Relaxed structures: amorphous SiO2/HfO2 with an oxide layer of 75% La and 25% Gd

Each slab has the added oxide between SiO2 below and HfO2 above. Learned potentials melted, quenched and relaxed it. DFT then relaxed only its middle, for up to 12 steps.

A slab (Gd2Hf24La6O108Si24), relaxed in r2SCAN:
164
Lattice="10.5 0 0 0 10.5 0 0 0 29" pbc="T T F"
O 7.549 8.555 5.108
O 10.416 8.448 5.244
O 9.002 6.321 5.289
O 5.518 10.246 5.452
O 6.22 2.295 5.639
Si 8.935 7.883 5.649
O 3.552 1.296 5.749
O 8.865 1.651 5.832
O 2.024 6.709 5.901
O 2.268 9.375 5.861
O 0.997 1.225 5.978
O 0.493 4.634 6.047
Si 5.123 1.172 6.129
O 8.237 4.099 6.099
Si 1.264 8.144 6.148
Si 6.49 9.203 6.186
Si 9.44 5.14 6.317
Si 2.34 0.419 6.383
Si 7.66 2.62 6.351
Si 10.136 1.412 6.802
Si 1.809 5.321 6.768
O 5.609 8.139 7.042
O 3.163 4.462 7.07
O 7.305 10.165 7.235
O 8.773 8.165 7.257
O 9.89 0.076 7.681
O 0.75 8.021 7.697
O 5.156 1.197 7.767
O 10.246 2.674 7.831
O 9.471 5.821 7.795
O 2.434 0.303 7.993
O 7.465 2.416 7.955
Si 8.641 9.618 7.959
O 1.423 5.681 8.321
O 5.323 3.706 8.467
Si 4.047 4.688 8.462
O 4.529 6.225 8.473
Si 0.167 6.698 8.493
Si 5.025 7.752 8.518
Si 6.013 2.256 8.664
O 3.753 8.69 8.934
Si 2.846 9.954 9.317
Si 10.358 2.301 9.42
O 6.253 7.815 9.542
O 8.436 9.603 9.531
O 1.36 2.607 9.844
O 3.245 4.44 9.856
O 10.408 7.212 9.988
O 1.494 9.436 10.033
O 6.242 1.898 10.207
O 3.642 0.398 10.364
O 9.354 1.786 10.46
Si 2.287 3.559 10.792
Si 0.673 8.349 10.903
O 6.705 5.452 10.952
Si 6.426 7.02 10.962
La 7.641 10.297 11.44
O 3.341 2.666 11.656
O 4.964 7.33 11.676
O 7.55 7.897 11.742
Si 3.747 1.052 11.845
O 1.277 4.332 11.764
O 1.694 7.474 11.838
O 10.145 9.15 11.851
La 5.92 3.554 11.952
O 5.176 1.122 12.574
O 2.755 0.363 12.904
Si 5.011 7.749 13.244
Si 0.851 4.631 13.331
Si 1.988 7.353 13.447
O 9.922 5.321 13.468
La 9.005 7.43 13.457
O 5.723 9.156 13.52
La 0.577 0.085 13.678
O 3.467 7.913 13.787
O 8.697 9.991 13.849
O 2.011 5.743 13.851
O 6.646 3.175 13.963
O 5.784 6.508 13.969
O 0.801 8.181 14.158
O 1.099 3.356 14.292
Gd 4.507 0.096 14.676
O 6.692 0.696 15.536
O 7.892 7.887 15.594
O 2.292 10.286 15.55
Hf 6.625 2.77 15.842
Hf 8.134 9.875 15.769
La 2.65 4.097 15.947
Hf 6.269 6.545 15.889
O 4.532 2.179 15.969
O 7.388 4.869 15.993
O 10.219 10.314 15.951
O 5.125 8.272 16.323
O 4.654 5.309 16.415
Si 1.182 9.744 16.587
O 8.578 2.383 16.692
La 9.506 4.689 16.919
O 1.176 5.566 17.066
O 1.229 8.259 17.144
O 0.559 2.955 17.754
O 1.087 0.235 17.899
O 8.565 10.115 17.915
Hf 9.781 1.327 17.979
O 6.032 3.272 17.972
O 6.375 6.644 18.063
O 5.937 10.272 18.055
Gd 4.469 1.5 18.206
Hf 4.945 8.426 18.23
O 3.254 3.808 18.348
Hf 4.702 5.208 18.399
O 3.59 6.843 18.648
Hf 1.083 6.902 18.607
O 9.488 6.931 18.584
O 3.492 9.748 18.588
O 8.372 4.701 19.098
O 8.388 1.681 19.394
Hf 1.615 3.213 19.453
Hf 7.256 10.402 19.457
Hf 7.145 3.236 19.624
Hf 7.827 6.578 19.552
O 2.911 1.633 19.715
Hf 1.959 10.331 19.671
O 0.44 1.47 19.932
O 0.923 5.068 19.867
O 0.984 8.541 19.938
O 6.538 8.465 19.856
O 5.943 1.492 19.986
O 5.972 4.989 20.01
O 4.199 3.263 21.565
O 9.451 3.266 21.555
O 4.2 6.76 21.564
O 9.452 6.759 21.554
O 4.204 10.26 21.563
O 9.455 10.258 21.554
O 1.479 3.255 21.756
O 6.726 3.259 21.76
O 1.479 6.755 21.759
O 6.728 6.758 21.76
O 1.481 10.255 21.753
O 6.729 10.258 21.755
Hf 0.369 1.504 22.039
Hf 5.616 1.507 22.048
Hf 0.365 5.005 22.042
Hf 5.614 5.009 22.05
Hf 0.369 8.504 22.039
Hf 5.617 8.508 22.048
Hf 2.95 3.254 23.149
Hf 8.204 3.258 23.142
Hf 2.951 6.754 23.149
Hf 8.205 6.756 23.143
Hf 2.951 10.254 23.146
Hf 8.205 10.256 23.14
O 4.247 1.508 23.52
O 9.499 1.51 23.509
O 4.244 5.009 23.523
O 9.497 5.01 23.516
O 4.247 8.507 23.52
O 9.499 8.506 23.511
O 1.804 1.503 23.57
O 7.059 1.507 23.57
O 1.804 5.002 23.572
O 7.057 5.008 23.573
O 1.804 8.506 23.57
O 7.058 8.509 23.571

A slab (Gd2Hf24La6O108Si24), relaxed in r2SCAN:
164
Lattice="10.5 0 0 0 10.5 0 0 0 29" pbc="T T F"
O 5.884 4.93 5.098
O 6.747 2.186 5.185
O 7.482 9.965 5.251
O 4.007 6.961 5.383
O 6.456 7.503 5.396
O 4.28 2.982 5.548
O 2.08 8.963 5.591
O 2.395 1.121 5.667
O 1.597 6.34 5.72
Si 5.82 3.424 5.754
O 1.711 3.65 5.751
Si 5.43 6.338 5.826
Si 7.099 0.85 6.051
Si 2.645 7.499 6.073
O 8.898 7.745 6.109
Si 7.484 8.54 6.063
Si 2.865 2.581 6.188
O 9.919 5.189 6.17
Si 1.023 4.974 6.362
Si 1.762 10.338 6.421
O 0.201 0.15 6.751
O 5.765 0.5 6.951
Si 9.241 6.435 7
O 8.332 1.097 7.071
O 6.34 3.605 7.295
O 5.428 6.012 7.441
O 7.07 8.876 7.611
O 7.943 5.783 7.691
O 2.886 7.628 7.677
O 3.097 2.569 7.787
Si 9.657 0.679 7.881
O 2.472 10.2 7.865
O 1.308 4.886 7.964
Si 6.574 5.019 8.078
O 10.321 6.966 8.121
Si 6.027 9.979 8.201
Si 3.154 8.936 8.599
O 10.076 2.051 8.676
O 4.735 9.194 8.729
O 9.497 9.976 8.905
Si 0.275 5.602 8.95
O 9.489 4.593 9.157
Si 3.217 3.024 9.338
O 6.663 0.041 9.586
O 6.468 4.964 9.637
O 4.484 2.128 9.862
O 3.33 4.528 9.887
Si 0.308 1.965 10.141
O 1.857 2.457 10.094
O 2.536 8.726 10.091
O 0.461 5.649 10.623
Si 9.65 4.539 10.772
La 9.791 9.117 10.879
O 0.397 0.651 11.052
Si 6.775 4.582 11.139
O 10.124 3.071 11.195
Si 6.633 10.251 11.202
O 6.555 3.02 11.342
Si 5.115 2.236 11.359
O 8.315 5.04 11.517
O 5.981 8.779 11.562
Si 2.499 8.662 11.747
O 8.1 10.232 11.815
O 5.559 0.778 11.871
La 2.95 5.211 12.043
O 5.634 5.377 11.965
O 1.087 8.022 12.138
O 3.758 7.628 12.228
O 3.983 2.975 12.252
O 2.827 10.038 12.499
La 1.964 1.759 12.876
Si 5.179 8.274 12.851
O 1.404 4.085 13.511
Si 5.755 5.507 13.604
O 6.014 7.119 13.693
O 6.913 4.531 14.067
O 4.877 9.238 14.1
O 4.334 5.193 14.281
O 3.581 1.463 14.522
O 1.091 0.115 14.615
Hf 3.043 10.001 14.767
Si 0.854 4.213 15.071
O 8.927 6.476 15.128
O 9.781 3.625 15.152
O 2.558 8.085 15.275
La 0.021 7.995 15.417
Hf 8.102 4.805 15.667
O 1.082 5.686 15.674
La 4.693 3.076 15.766
Gd 10.255 1.343 15.889
O 1.59 2.95 15.886
La 4.89 7.649 16.007
O 9.032 9.955 16.02
O 6.956 3.147 16.411
O 6.547 5.961 16.559
O 3.687 10.043 16.634
O 3.412 4.4 17.32
O 1.201 0.941 17.732
Gd 2.086 6.158 17.685
O 1.051 8.297 17.735
O 6.407 8.432 17.733
Hf 8.018 9.903 17.724
O 9.086 1.365 17.772
O 8.953 7.974 17.759
O 6.58 0.912 17.869
Hf 2.173 2.901 17.946
O 8.476 4.701 17.885
O 0.76 4.405 18.034
O 3.883 1.911 18.192
Hf 7.561 6.592 18.212
O 3.71 7.734 18.185
Hf 2.496 9.708 18.172
Hf 7.65 2.726 18.258
Hf 5.242 1.068 19.39
Hf 10.385 1.136 19.441
Hf 10.293 8.114 19.403
O 9.2 9.915 19.373
Hf 10.03 4.724 19.518
Hf 5.202 8.315 19.463
O 3.913 9.96 19.531
O 9.193 2.883 19.695
O 9.031 6.457 19.715
O 6.311 6.617 19.743
O 1.351 2.65 19.825
O 6.387 2.728 19.786
O 1.086 6.412 19.779
O 1.169 9.86 19.866
O 6.437 9.873 19.914
O 5.244 1.137 21.512
O 10.493 1.139 21.51
O 5.24 4.626 21.514
O 10.489 4.626 21.52
O 5.242 8.127 21.508
O 10.491 8.125 21.51
O 2.517 1.129 21.701
O 7.767 1.133 21.709
O 2.514 4.625 21.714
O 7.765 4.63 21.717
O 2.513 8.123 21.699
O 7.764 8.131 21.705
Hf 1.397 2.877 22
Hf 6.649 2.88 22.002
Hf 1.397 6.374 21.999
Hf 6.649 6.379 21.997
Hf 1.401 9.877 21.987
Hf 6.652 9.881 21.995
Hf 3.983 1.126 23.092
Hf 9.237 1.13 23.095
Hf 3.985 4.624 23.097
Hf 9.233 4.629 23.104
Hf 3.982 8.124 23.087
Hf 9.233 8.13 23.092
O 0.025 2.876 23.474
O 2.834 2.872 23.526
O 5.273 2.878 23.471
O 8.085 2.879 23.531
O 0.024 6.381 23.471
O 2.835 6.379 23.523
O 5.273 6.378 23.464
O 8.084 6.384 23.525
O 0.025 9.881 23.454
O 2.834 9.874 23.512
O 5.273 9.877 23.459
O 8.086 9.88 23.523

A slab (Gd2Hf24La6O108Si24), relaxed in r2SCAN:
164
Lattice="10.5 0 0 0 10.5 0 0 0 30" pbc="T T F"
O 0.84 8.941 5.466
O 9.098 7.178 5.708
O 3.725 9.862 5.729
O 5.346 7.885 5.785
O 6.382 10.398 5.92
O 1.665 0.791 6.033
O 8.989 4.465 5.971
O 8.192 1.866 6.126
O 2.261 3.598 6.197
O 4.191 5.452 6.162
O 6.791 5.821 6.186
Si 9.937 8.491 6.245
Si 2.143 9.735 6.17
O 8.937 9.77 6.335
Si 5.168 9.394 6.353
Si 8.383 5.905 6.455
Si 7.77 0.373 6.634
Si 5.375 6.476 6.584
Si 1.586 2.216 6.795
Si 9.028 3.075 6.823
O 0.037 2.566 7.001
Si 2.922 4.879 6.989
O 1.899 6.135 7.228
O 2.336 8.826 7.531
O 10.449 7.977 7.7
Si 1.474 7.513 8.008
O 5.347 9.317 7.982
O 8.534 5.994 8.08
O 7.542 0.557 8.229
O 2.355 1.893 8.182
O 5.153 6.781 8.181
O 8.458 3.424 8.32
O 3.437 4.273 8.42
Si 5.214 8.133 9.096
Si 2.932 2.97 9.235
Si 8.52 4.809 9.191
O 1.539 7.286 9.558
Si 7.743 0.658 9.836
O 9.932 4.772 10.026
O 6.547 7.845 9.956
O 4.032 2.275 10.19
O 4.061 7.928 10.211
O 8.336 9.683 10.246
O 1.782 3.581 10.256
O 7.468 5.343 10.266
O 6.223 0.855 10.464
O 8.664 1.763 10.508
Si 0.673 4.459 11.033
Si 6.907 6.688 10.997
Si 1.154 7.544 11.076
Si 5.242 1.896 11.202
O 10.209 8.185 11.344
O 1.091 5.986 11.613
Si 8.81 8.997 11.609
O 5.998 3.247 11.67
O 2.214 8.493 11.799
Si 3.784 7.988 11.865
O 5.899 5.947 12.005
O 7.932 7.577 11.957
O 4.913 9.127 12.169
O 0.139 3.866 12.439
O 4.764 1.21 12.631
Si 6.184 4.49 12.737
La 8.81 2.2 12.764
O 8.748 10.023 12.829
O 3.776 6.902 13.019
O 7.768 4.469 13.078
La 9.487 6.038 13.149
Si 4.843 10.193 13.35
O 5.196 4.295 13.988
O 3.382 10.147 14.078
O 9.987 7.954 14.406
O 5.95 10.121 14.482
O 7.438 1.84 14.61
O 9.973 2.627 14.843
Gd 3.798 5.885 15.032
La 4.571 2.205 15.148
La 8.154 9.578 15.147
O 2.696 3.752 15.234
O 1.559 6.335 15.215
O 9.701 5.38 15.299
Hf 0.729 4.034 15.366
Si 0.659 7.675 15.49
O 1.477 9.092 15.614
Si 3.043 9.591 15.604
O 3.95 8.308 16.001
O 7.537 7.457 16.109
Hf 8.343 2.381 16.233
O 3.018 0.495 16.428
O 9.279 0.602 16.596
O 7.732 4.279 16.659
O 6.001 1.817 16.87
Hf 8.628 6.041 16.896
O 4.894 5.59 17.03
O 10.413 7.558 16.967
O 0.216 3.45 17.165
La 0.91 0.762 17.684
La 5.572 7.754 17.711
Gd 6.097 4.101 18.344
O 7.362 9.553 18.423
O 7.827 2.287 18.456
O 7.266 6.118 18.529
Hf 6.191 0.756 18.59
O 2.175 2.629 18.638
O 1.766 9.226 18.613
O 9.858 5.743 18.71
O 2.003 5.928 18.663
O 4.633 10.004 18.823
Hf 0.889 4.197 18.925
Hf 0.75 7.516 18.873
O 5.136 2.156 19.486
O 9.71 0.522 19.761
O 4.362 7.604 19.794
O 4.473 4.492 19.889
O 9.695 7.924 19.982
Hf 3.208 9.376 20.054
Hf 8.394 9.462 20.131
Hf 8.687 2.223 20.212
Hf 3.387 2.608 20.212
O 10.069 3.563 20.165
Hf 3.342 6.001 20.239
Hf 8.371 6.048 20.181
O 2.511 0.72 20.609
O 7.192 0.663 20.619
O 7.436 4.245 20.567
O 2.067 4.243 20.707
O 1.93 7.669 20.676
O 7.297 7.701 20.712
O 3.244 2.446 22.304
O 8.493 2.457 22.296
O 8.496 5.943 22.296
O 3.246 5.951 22.303
O 3.242 9.448 22.303
O 8.491 9.444 22.295
O 0.719 2.45 22.49
O 5.966 2.45 22.49
O 5.969 5.949 22.488
O 0.722 5.951 22.495
O 0.716 9.45 22.49
O 5.965 9.45 22.491
Hf 1.836 0.699 22.786
Hf 7.082 0.7 22.779
Hf 1.838 4.199 22.786
Hf 7.089 4.199 22.781
Hf 1.838 7.7 22.788
Hf 7.085 7.699 22.778
Hf 4.504 2.447 23.886
Hf 9.751 2.449 23.88
Hf 4.506 5.947 23.884
Hf 9.751 5.947 23.882
Hf 4.501 9.447 23.887
Hf 9.749 9.447 23.879
O 8.459 0.701 24.244
O 8.46 7.696 24.248
O 0.399 0.699 24.308
O 3.21 0.698 24.258
O 5.652 0.699 24.311
O 0.403 4.197 24.31
O 3.215 4.201 24.256
O 5.657 4.198 24.309
O 8.462 4.201 24.257
O 0.401 7.7 24.311
O 3.212 7.701 24.259
O 5.655 7.698 24.307

A slab (Gd2Hf24La6O108Si24), relaxed in r2SCAN:
164
Lattice="10.5 0 0 0 10.5 0 0 0 30" pbc="T T F"
O 9.739 0.756 5.492
O 1.187 9.284 5.621
O 9.006 8.667 5.819
O 8.738 3.546 5.918
O 8.251 6.157 5.903
Si 10.173 9.781 6.078
O 3.973 8.956 6.221
O 6.047 0.08 6.337
O 2.245 6.961 6.278
Si 9.345 2.083 6.402
O 5.645 2.652 6.428
O 3.972 4.904 6.428
O 6.487 8.022 6.49
Si 2.411 8.58 6.493
Si 8.047 7.609 6.617
Si 8.325 4.835 6.84
O 3.032 2.526 6.946
Si 5.438 9.182 6.896
Si 6.451 1.424 7.14
O 0.265 2.458 7.068
Si 4.377 3.445 7.06
Si 2.793 5.747 7.207
O 8.058 1.578 7.263
Si 1.647 2.975 7.701
O 1.712 4.614 7.679
O 6.914 4.845 7.687
O 10.213 9.863 7.699
O 9.506 5.06 7.953
O 2.159 9.079 8.029
O 8.411 7.379 8.226
O 3.34 6.514 8.519
O 5.422 9.258 8.539
O 4.755 3.789 8.62
O 0.404 7.352 8.622
Si 0.667 8.96 8.643
O 5.941 1.275 8.673
Si 9.608 6.411 8.851
O 1.731 2.239 9.13
Si 6.05 4.673 9.068
Si 5.562 0.009 9.629
O 5.526 6.019 9.812
Si 3.869 6.413 10.017
O 6.969 3.868 10.182
O 0.555 9.449 10.155
O 0.319 4.052 10.404
O 9.369 6.171 10.439
O 4.262 0.309 10.613
Si 1.237 2.739 10.588
O 6.725 9.957 10.576
O 4.017 7.838 10.765
O 2.978 5.505 10.944
O 0.27 1.518 11.029
Si 10.07 5.052 11.438
La 6.196 8.017 11.413
Si 0.55 10.477 11.383
O 2.336 2.932 11.725
Si 7.442 3.383 11.671
O 7.762 1.798 11.824
O 8.821 4.19 12.104
O 2.022 10.317 12.107
Si 3.699 0.068 12.152
O 9.741 10.153 12.3
O 0.451 5.562 12.655
Si 8.454 0.654 12.829
O 6.366 3.913 12.761
La 2.626 6.927 12.775
O 4.445 9.337 12.911
O 5.197 6.389 12.986
O 3.859 1.415 13.081
Si 2.928 2.769 13.239
O 7.386 10.057 13.36
O 3.865 4.096 13.557
Si 5.324 4.866 13.567
O 9.239 1.486 13.963
O 1.417 8.228 14.165
O 1.744 2.608 14.33
La 9.936 3.742 14.543
La 0.566 10.48 14.839
La 6.036 9.075 14.88
O 5.739 5.129 15.117
O 9.394 5.824 15.384
O 2.299 5.422 15.847
Gd 0.656 7.042 15.873
O 9.817 9.045 16.005
O 8.143 3.578 16.053
O 2.542 0.483 16.246
O 7.34 8.089 16.418
O 10.263 1.799 16.538
Hf 4.117 5.225 16.535
Gd 7.49 5.703 16.531
O 4.5 3.291 16.773
O 4.83 9.509 16.78
O 2.24 8.467 16.953
Si 3.247 9.768 17.014
O 5.158 6.829 17.115
La 1.999 2.65 17.231
Hf 8.783 2.594 17.584
Hf 8.919 8.686 17.72
O 10.158 4.005 18.119
O 10.457 7.428 18.089
O 6.864 1.89 18.221
O 6.8 4.562 18.412
Hf 5.863 8.223 18.398
O 7.281 9.771 18.444
O 3.667 4.815 18.485
O 3.197 9.844 18.649
O 10.367 9.966 18.595
Hf 5.251 3.104 18.713
O 7.628 7.129 18.745
O 3.541 1.942 18.769
Hf 1.449 8.586 18.88
O 1.036 2.1 19.558
O 8.954 1.968 19.693
O 2.345 7.202 19.803
Hf 7.095 0.665 19.909
O 5.279 6.94 19.857
Hf 0.015 3.788 20.029
Hf 6.988 5.658 20.051
Hf 3.734 0.579 20.176
Hf 10.411 0.58 20.222
Hf 3.538 5.767 20.194
O 5.418 1.755 20.329
O 5.337 9.786 20.291
O 5.306 4.474 20.541
O 1.776 4.592 20.565
O 8.732 4.696 20.569
O 1.715 10.009 20.567
O 8.698 10.068 20.656
O 0.002 2.93 22.183
O 3.526 2.931 22.186
O 7.014 2.928 22.189
O 0.017 8.181 22.181
O 3.536 8.182 22.179
O 7.026 8.179 22.184
O 0.017 0.208 22.374
O 3.522 0.209 22.372
O 7.02 0.209 22.381
O 0.019 5.456 22.381
O 3.524 5.457 22.382
O 7.02 5.459 22.387
Hf 1.769 4.35 22.666
Hf 5.272 4.344 22.675
Hf 8.766 4.343 22.672
Hf 1.771 9.599 22.659
Hf 5.273 9.595 22.662
Hf 8.768 9.594 22.665
Hf 0.013 1.681 23.766
Hf 3.518 1.68 23.767
Hf 7.016 1.681 23.774
Hf 0.022 6.933 23.767
Hf 3.527 6.935 23.766
Hf 7.025 6.935 23.773
O 1.761 2.98 24.133
O 8.76 2.978 24.15
O 1.777 8.233 24.13
O 5.277 8.231 24.142
O 8.773 8.23 24.144
O 1.767 0.54 24.184
O 5.264 0.535 24.19
O 8.769 0.535 24.192
O 5.266 2.978 24.151
O 1.773 5.793 24.19
O 5.272 5.789 24.198
O 8.775 5.788 24.196

A slab (Gd2Hf24La6O108Si24), relaxed in r2SCAN:
164
Lattice="10.5 0 0 0 10.5 0 0 0 29" pbc="T T F"
O 8.508 2.124 5.104
O 8 7.351 5.115
O 0.157 7.94 5.072
O 2.84 7.321 5.154
O 0.565 1.267 5.259
O 5.884 2.443 5.344
O 5.411 6.386 5.319
O 2.162 9.77 5.268
O 3.276 1.653 5.475
O 7.429 4.682 5.472
O 9.048 9.944 5.47
Si 9.534 1 5.737
Si 1.643 8.293 5.651
Si 9.2 8.319 5.721
Si 7.337 3.072 5.778
Si 6.974 6.236 5.791
Si 1.981 0.748 5.884
Si 3.934 6.487 6.014
O 3.195 5.057 6.239
Si 4.66 1.943 6.294
O 4.979 0.571 7.109
O 1.437 8.235 7.248
O 9.583 1.3 7.341
O 9.196 7.953 7.324
O 7.467 2.858 7.386
O 4.41 3.12 7.383
O 7.012 6.582 7.392
O 1.915 0.639 7.529
Si 3.121 4.091 7.527
O 4.149 7.168 7.455
O 1.792 3.168 7.659
O 7.395 0.229 7.956
Si 8.22 1.629 8.144
Si 5.835 0.018 8.362
Si 8.152 7.243 8.352
Si 1.863 1.843 8.621
O 5.413 9.027 8.735
Si 1.397 8.148 8.836
O 3.449 4.842 8.93
O 8.884 5.915 8.936
Si 4.357 7.829 8.88
O 0.835 6.721 9.323
O 2.919 8.336 9.45
O 0.602 9.395 9.488
O 5.662 1.02 9.643
O 0.528 1.854 9.575
O 7.931 8.231 9.634
O 3.053 1.646 9.712
O 8.156 1.891 9.747
O 0.154 4.295 10.048
Si 10.137 5.803 9.958
O 4.838 6.804 10.024
Si 4.295 5.207 10.279
Si 6.928 1.262 10.633
Si 0.326 2.907 10.833
O 5.636 4.499 10.775
Si 8.082 8.907 11.125
Si 0.66 9.59 11.102
O 7.206 10.263 11.184
Si 2.671 1.567 11.313
O 9.67 6.249 11.413
O 3.263 5.359 11.511
O 1.681 0.271 11.567
O 1.768 2.868 11.639
O 9.577 9.534 11.551
O 1.216 8.285 11.834
O 9.725 2.524 11.928
O 6.615 2.151 11.95
O 3.991 1.504 12.226
Gd 3.147 7.308 12.219
O 7.641 7.962 12.344
La 6.457 5.385 12.726
Si 5.35 1.935 13.043
O 5.071 7.267 13.253
La 10.044 7.304 13.27
O 5.278 3.396 13.749
O 5.834 0.694 13.947
La 8.945 2.441 13.955
O 1.885 7.04 14.035
O 8.524 4.722 14.052
La 6.054 8.921 14.334
O 8.148 7.896 14.993
O 0.371 9.373 14.96
O 3.553 9.339 15.538
O 6.15 5.482 15.575
Hf 1.937 8.064 15.672
O 10.332 2.255 15.756
La 4.303 4.291 15.857
O 8.101 0.333 15.976
O 3.94 2.038 16.043
Gd 8.196 5.741 16.01
Hf 9.29 9.137 16.045
O 10.481 7.247 16.265
O 3.136 6.555 16.478
Hf 3.761 0.359 16.821
O 1.831 0.367 17.429
O 5.704 10.337 17.426
Hf 0.539 1.871 17.481
Hf 7.221 1.166 17.577
O 6.206 2.9 17.715
O 1.817 3.32 17.726
O 8.043 7.323 17.689
O 9.283 4.837 17.953
O 2.032 8.364 17.97
O 9.612 9.514 17.979
O 5.48 7.71 18.3
O 9.093 1.898 18.41
Hf 3.487 6.92 18.367
O 4.166 4.989 18.484
La 10.404 6.989 18.482
Si 6.928 7.091 18.806
O 3.848 0.178 19.063
O 6.844 5.546 19.275
O 1.905 5.982 19.254
O 7.293 0.206 19.38
Hf 5.625 3.9 19.397
Hf 5.501 9.557 19.425
Hf 2.037 9.794 19.437
Hf 9.029 3.699 19.458
Hf 2.279 4.072 19.464
O 0.595 0.72 19.643
Hf 9.362 10.306 19.729
O 0.395 3.343 20.017
O 7.224 8.158 20.023
O 3.755 8.333 20.028
O 3.903 3.016 20.067
O 7.298 2.971 20.114
O 0.281 8.646 20.105
O 2.09 4.314 21.666
O 5.588 4.32 21.663
O 9.089 4.314 21.661
O 2.091 9.562 21.665
O 5.589 9.569 21.661
O 9.086 9.565 21.662
O 2.088 1.785 21.857
O 5.588 1.792 21.855
O 9.089 1.788 21.857
O 2.088 7.035 21.859
O 5.588 7.042 21.862
O 9.089 7.037 21.852
Hf 0.34 2.902 22.147
Hf 3.838 2.905 22.147
Hf 7.339 2.906 22.144
Hf 0.339 8.151 22.144
Hf 3.837 8.154 22.149
Hf 7.339 8.156 22.145
Hf 2.088 0.315 23.249
Hf 5.588 0.319 23.245
Hf 9.087 0.317 23.247
Hf 5.588 5.569 23.25
Hf 9.088 5.568 23.244
Hf 2.088 5.565 23.25
O 0.338 4.272 23.618
O 3.839 4.273 23.622
O 7.339 4.274 23.618
O 0.337 9.521 23.616
O 3.839 9.523 23.622
O 7.338 9.524 23.62
O 0.338 1.463 23.676
O 3.837 1.465 23.673
O 7.337 1.466 23.67
O 0.335 6.714 23.673
O 3.836 6.715 23.677
O 7.341 6.716 23.672

A slab (Gd2Hf24La6O108Si24), relaxed in r2SCAN:
164
Lattice="10.5 0 0 0 10.5 0 0 0 30" pbc="T T F"
O 2.934 7.616 5.287
O 2.021 5.082 5.44
O 2.283 10.496 5.655
O 10.009 3.853 5.806
O 4.697 5.555 5.845
Si 3.159 6.142 5.97
O 1.854 2.555 6.06
O 7.084 4.106 6.061
Si 1.091 3.98 6.238
Si 2.674 8.983 6.168
O 6.705 0.15 6.419
Si 2.622 1.268 6.638
O 4.266 1.364 6.626
O 9.384 10.019 6.615
Si 8.585 3.684 6.652
Si 6.032 5.204 6.735
O 4.204 9.258 6.746
Si 5.177 0.056 7.025
O 8.49 2.088 6.996
O 6.965 6.523 6.988
O 1.292 8.655 7
Si 8.154 0.487 7.146
O 9.471 7.399 7.218
Si 10.236 8.835 7.411
O 2.877 6.383 7.558
O 1.141 4.42 7.805
O 8.774 4.814 7.832
Si 8.352 6.4 7.851
O 2.164 1.002 8.198
O 5.543 4.683 8.208
Si 2.068 5.465 8.621
O 5.476 10.496 8.588
O 8.065 0.122 8.724
O 10.206 9.215 8.992
O 3.176 4.467 9.242
O 8.106 6.687 9.43
Si 4.728 4.577 9.576
Si 9.463 10.469 9.703
Si 1.927 0.82 9.75
O 0.31 0.921 9.933
O 1.357 6.119 9.914
O 2.918 9.996 9.947
Si 4.567 10.043 9.909
O 5.111 3.171 10.266
O 5.033 8.576 10.354
O 5.033 5.888 10.47
O 2.672 1.971 10.607
Si 8.189 6.78 11.035
O 4.929 0.659 11.08
Si 4.198 2.157 11.133
O 8.956 10.348 11.223
Si 5.238 7.253 11.286
O 0.225 4.245 11.434
Si 1.32 5.489 11.464
O 9.244 7.881 11.467
O 6.812 7.333 11.682
O 8.456 5.426 11.889
O 2.722 5.068 12.089
O 8.4 2.889 12.388
Si 9.423 4.172 12.397
O 0.723 6.634 12.436
Si 9.31 9.232 12.362
O 4.155 2.75 12.608
O 4.521 7.432 12.702
O 0.324 9.164 13.003
O 8.21 9.358 13.525
La 5.641 9.677 13.48
O 6.249 1.742 13.729
Si 0.77 7.699 13.663
Si 7.663 2.595 13.847
Si 4.615 2.092 14.022
O 9.809 4.401 13.954
La 3.592 5.652 14.064
O 4.048 0.624 14.206
O 2.172 7.494 14.445
O 7.144 3.971 14.536
La 8.201 6.141 14.699
O 8.692 1.785 14.789
O 10.133 7.372 14.781
O 4.21 3.314 15.029
O 6.428 9.664 15.493
O 6.078 6.406 15.625
Gd 8.617 10.113 15.715
Gd 10.137 3.362 16.009
O 1.66 4.663 15.954
O 0.277 9.445 16.45
O 1.488 1.939 16.651
Hf 2.94 3.334 16.837
La 6.244 4.195 16.771
O 8.85 5.038 16.781
La 1.304 7.104 16.784
La 5.756 8.178 17.068
O 9.4 1.372 17.223
O 3.347 8.2 17.201
O 4.044 5.05 17.316
O 4.758 2.497 17.391
O 8.074 8.817 17.525
Hf 0.707 0.357 17.604
O 4.194 0.003 18.3
O 7.635 3.456 18.531
O 2.42 3.563 18.823
O 10.072 6.732 18.835
O 10.151 3.321 19.029
O 2.21 6.675 18.969
Hf 5.033 1.546 19.11
Hf 8.642 1.775 19.101
Hf 3.435 8.836 19.114
O 1.721 9.983 19.146
O 9.736 10.392 19.131
Hf 8.82 5.015 19.243
O 4.863 6.913 19.17
Hf 3.78 5.219 19.295
Hf 8.86 8.372 19.293
O 7.558 6.697 19.368
O 6.866 0.939 19.469
O 5.074 3.701 19.907
O 5.268 9.185 20.152
Hf 1.125 3.457 20.437
Hf 1.036 6.796 20.572
O 0.01 8.479 20.636
Hf 6.108 7.388 20.702
Hf 0.485 10.46 20.829
O 1.756 1.614 20.921
O 2.445 5.022 20.881
O 10.271 5.116 20.887
O 7.686 8.893 20.932
O 4.475 1.251 21.036
O 9.522 1.542 20.99
O 7.746 4.433 21.038
O 2.837 8.153 20.987
O 5.01 5.691 21.746
Hf 5.929 3.708 21.763
Hf 5.879 10.381 21.768
O 6.806 1.919 22.158
O 7.396 6.782 22.27
O 5.364 8.303 22.443
O 1.837 10.112 22.442
O 1.472 3.467 22.567
O 1.691 6.727 22.582
O 9.848 10.087 22.565
Hf 3.048 1.475 22.704
Hf 8.687 5.155 22.821
O 9.733 6.945 22.819
Hf 8.654 1.332 22.856
O 4.096 3.294 22.856
Hf 2.991 5.088 22.881
Hf 3.279 8.512 22.89
O 9.343 3.251 23.061
O 4.275 10.436 23.128
Hf 8.35 8.455 23.227
O 7.347 10.248 23.224
O 6.778 4.668 23.601
Hf 5.905 6.532 23.68
O 3.909 6.678 23.942
Hf 0.655 10.185 24.154
Hf 0.479 3.3 24.261
Hf 0.594 6.838 24.28
O 1.867 1.517 24.367
O 9.863 1.335 24.549
O 1.948 8.563 24.52
O 1.86 4.942 24.59
O 9.884 5.126 24.602
O 7.18 7.658 24.632
O 9.921 8.595 24.705
